Relaxed surfaces of NbN (P63/mmc)

Miller indices refer to the conventional cell with roughly a = 3.0 Å, c = 11.5 Å. A slab's termination, or an adsorbate's site, needn't be the most stable one. Unless it was free, the lattice is the bulk crystal's, which may come from another functional.

A (0001) slab (8 N and 8 Nb atoms), relaxed in RPBE with the first 6 atoms held:
16
Lattice="3.0609 0 0 0 5.3017 0 0 0 25.7199" pbc="T T F"
Nb 1.53 0.884 11.545
Nb 0 3.534 11.545
N 0 0 12.86
N 1.53 2.651 12.86
Nb 0 1.767 14.174
Nb 1.53 4.418 14.174
N 0 0.067 7.744
Nb 1.53 1.18 8.577
Nb 0 3.698 8.728
N 0 1.777 10.124
N 1.53 4.353 10.187
N 0 3.6 15.533
N 1.53 0.874 15.596
Nb 1.53 4.255 16.992
Nb 0 1.47 17.143
N 1.53 2.584 17.976

A (0001) slab with CO added as an adsorbate (1 C, 16 N, 16 Nb and 1 O atoms), relaxed in RPBE with the first 22 atoms held:
34
Lattice="3.0609 5.3017 0 -3.0609 5.3017 0 0 0 25.7199" pbc="T T F"
N 0 0.067 6.494
N 0 5.368 6.494
Nb -1.53 6.482 7.327
Nb 1.53 6.482 7.327
Nb 0 3.698 7.478
Nb 0 9 7.478
N 0 1.777 8.874
N -1.53 4.353 8.937
N 1.53 4.353 8.937
N 0 7.078 8.874
Nb 0 3.534 10.295
Nb -1.53 6.185 10.295
Nb 1.53 6.185 10.295
Nb 0 8.836 10.295
N 0 0 11.61
N -1.53 2.651 11.61
N 1.53 2.651 11.61
N 0 5.302 11.61
Nb 0 1.767 12.924
Nb -1.53 4.418 12.924
Nb 1.53 4.418 12.924
Nb 0 7.069 12.924
N -1.515 6.161 14.302
N 1.534 6.158 14.32
N 0.055 3.543 14.354
N 0.004 8.861 14.398
Nb -0.012 1.929 15.793
Nb 1.547 4.447 15.804
Nb -1.608 4.48 15.782
Nb -0.016 7.155 15.814
N 1.523 7.842 16.791
N -1.519 7.915 16.783
C -2.893 5.09 17.219
O 2.265 5.22 17.968

A (0001) slab with CO added as an adsorbate (1 C, 16 N, 16 Nb and 1 O atoms), relaxed in RPBE with the first 22 atoms held:
34
Lattice="3.0609 5.3017 0 -3.0609 5.3017 0 0 0 25.7199" pbc="T T F"
N 0 0.067 6.494
N 0 5.368 6.494
Nb -1.53 6.482 7.327
Nb 1.53 6.482 7.327
Nb 0 3.698 7.478
Nb 0 9 7.478
N 0 1.777 8.874
N -1.53 4.353 8.937
N 1.53 4.353 8.937
N 0 7.078 8.874
Nb 0 3.534 10.295
Nb -1.53 6.185 10.295
Nb 1.53 6.185 10.295
Nb 0 8.836 10.295
N 0 0 11.61
N -1.53 2.651 11.61
N 1.53 2.651 11.61
N 0 5.302 11.61
Nb 0 1.767 12.924
Nb -1.53 4.418 12.924
Nb 1.53 4.418 12.924
Nb 0 7.069 12.924
N 0 3.576 14.328
N -1.54 6.184 14.32
N 1.539 6.185 14.32
N -0.001 8.848 14.35
Nb -1.493 4.372 15.744
Nb 1.493 4.371 15.743
Nb -0.002 1.537 15.892
Nb -0.001 7.021 15.881
N -1.489 8.011 16.741
N 1.486 8.011 16.742
C -0.002 0.308 17.548
O -0.001 10.387 18.605

A (0001) slab with CO added as an adsorbate (1 C, 16 N, 16 Nb and 1 O atoms), relaxed in RPBE with the first 22 atoms held:
34
Lattice="3.0609 5.3017 0 -3.0609 5.3017 0 0 0 25.7199" pbc="T T F"
N 0 0.067 6.494
N 0 5.368 6.494
Nb -1.53 6.482 7.327
Nb 1.53 6.482 7.327
Nb 0 3.698 7.478
Nb 0 9 7.478
N 0 1.777 8.874
N -1.53 4.353 8.937
N 1.53 4.353 8.937
N 0 7.078 8.874
Nb 0 3.534 10.295
Nb -1.53 6.185 10.295
Nb 1.53 6.185 10.295
Nb 0 8.836 10.295
N 0 0 11.61
N -1.53 2.651 11.61
N 1.53 2.651 11.61
N 0 5.302 11.61
Nb 0 1.767 12.924
Nb -1.53 4.418 12.924
Nb 1.53 4.418 12.924
Nb 0 7.069 12.924
N -1.53 6.158 14.304
N 1.53 6.178 14.312
N 0.008 3.537 14.388
N -0.008 8.838 14.388
Nb 0.024 1.876 15.843
Nb -1.53 4.531 15.773
Nb 1.53 4.469 15.775
Nb -0.024 7.178 15.843
N 1.53 2.749 16.807
N 1.53 7.626 16.877
C -1.53 5.155 17.796
O -1.53 5.408 18.931

A (0001) slab (16 N and 16 Nb atoms), relaxed in RPBE with the first 22 atoms held:
32
Lattice="3.0609 5.3017 0 -3.0609 5.3017 0 0 0 25.7199" pbc="T T F"
N 0 0.067 6.494
N 0 5.368 6.494
Nb -1.53 6.482 7.327
Nb 1.53 6.482 7.327
Nb 0 3.698 7.478
Nb 0 9 7.478
N 0 1.777 8.874
N -1.53 4.353 8.937
N 1.53 4.353 8.937
N 0 7.078 8.874
Nb 0 3.534 10.295
Nb -1.53 6.185 10.295
Nb 1.53 6.185 10.295
Nb 0 8.836 10.295
N 0 0 11.61
N -1.53 2.651 11.61
N 1.53 2.651 11.61
N 0 5.302 11.61
Nb 0 1.767 12.924
Nb -1.53 4.418 12.924
Nb 1.53 4.418 12.924
Nb 0 7.069 12.924
N -1.528 6.18 14.321
N 1.529 6.179 14.321
N 0.002 3.531 14.365
N -0.002 8.838 14.359
Nb -1.542 4.44 15.702
Nb 1.547 4.439 15.704
Nb 0.006 1.889 15.873
Nb 0 7.186 15.855
N -1.532 7.943 16.846
N 1.534 7.939 16.838
